Relaxed structures: P63/mmc Tm(0001) on Pmc21 AlGaN2(010) [wurtzite (10-10)]

3 cells of Tm(0001) on 2 of AlGaN2(010), with [01-10] along [10-1]; the film is strained by +2.2% and −4.4% in the plane and +1.0% along its normal. The learned potential PET-MAD placed the film on the substrate, for up to three pairs of terminations. DFT then relaxed up to 6 Å on each side of the interface, with the rest of the substrate held and the rest of the film rigid, and the same atoms of each slab alone.

The interface (Al16Ga16N32Tm15), relaxed in r2SCAN+rVV10:
79
Lattice="3.1415 5.0877 0 -3.1415 5.0877 0 0 0 48" pbc="T T F"
N 0 1.965 7.185
N 0 7.053 7.185
Ga 0 0.17 7.398
Ga 0 5.258 7.398
Al -1.57 7.619 7.947
Al 1.572 7.619 7.947
N -1.57 4.422 8.054
N 1.571 4.422 8.054
N -1.571 6.983 9.789
N 1.57 6.983 9.789
Al -1.571 5.1 9.873
Al 1.571 5.1 9.873
Ga -0.001 2.53 10.717
N 0 4.499 10.698
Ga -0.001 7.618 10.717
N 0 9.587 10.698
Ga 0 0.002 12.556
N 0 1.963 12.585
Ga 0 5.09 12.556
N 0 7.051 12.585
Al -1.571 2.544 13.457
Al 1.571 2.544 13.457
N -1.571 4.433 13.495
N 1.571 4.433 13.495
N -1.571 6.976 15.223
N 1.571 6.976 15.223
Al -1.571 5.088 15.26
Al 1.571 5.088 15.26
N 0 4.507 16.132
N 0 9.595 16.132
Ga 0 2.546 16.161
Ga 0 7.634 16.161
Ga 0 0.002 17.991
N 0 1.963 18.02
Ga 0 5.09 17.991
N 0 7.051 18.02
Al -1.571 2.544 18.892
Al 1.571 2.544 18.892
N -1.571 4.433 18.93
N 1.571 4.433 18.93
Al -1.571 5.088 20.695
Al 1.571 5.088 20.695
N -1.571 6.976 20.658
N 1.571 6.976 20.658
Ga 0 2.546 21.596
N 0 4.507 21.567
Ga 0 7.634 21.596
N 0 9.595 21.567
Ga -0.005 0.008 23.422
N 0.011 1.963 23.447
Ga 0.011 5.096 23.422
N -0.002 7.051 23.448
Al -1.565 2.551 24.3
N -1.568 4.429 24.328
N 1.573 4.439 24.387
Al -1.567 7.625 24.358
Al -1.567 5.025 26.087
Al 1.574 5.149 26.141
N -1.561 6.928 26.108
N 1.581 7.033 26.056
Ga -0.011 2.503 27.127
N 0.01 4.576 27.128
Ga 0.037 7.598 27.12
N 0 9.674 27.121
Tm -1.517 5.787 28.821
Tm 1.601 4.132 28.928
Tm 1.558 7.469 29.669
Tm 0.438 2.386 32.049
Tm 0.234 5.707 31.972
Tm 0.27 9.259 32.01
Tm 1.422 4.098 34.735
Tm -1.719 5.794 34.735
Tm 1.422 7.49 34.735
Tm 0.311 2.404 37.663
Tm 0.311 5.796 37.663
Tm 0.311 9.188 37.663
Tm 1.432 4.088 40.469
Tm -1.71 5.784 40.469
Tm 1.432 7.48 40.469

The strained slab of P63/mmc Tm(0001) alone (Tm15), relaxed in r2SCAN+rVV10:
15
Lattice="3.1415 5.0877 0 -3.1415 5.0877 0 0 0 25.6" pbc="T T F"
Tm 1.53 4.094 7.312
Tm -1.612 5.789 7.307
Tm 1.529 7.486 7.301
Tm 0.405 2.399 10.035
Tm 0.406 5.791 10.035
Tm 0.406 9.183 10.036
Tm 1.52 4.095 12.815
Tm -1.622 5.791 12.815
Tm 1.52 7.487 12.815
Tm 0.409 2.4 15.743
Tm 0.409 5.792 15.743
Tm 0.409 9.184 15.743
Tm 1.529 4.084 18.55
Tm -1.612 5.78 18.55
Tm 1.529 7.476 18.55
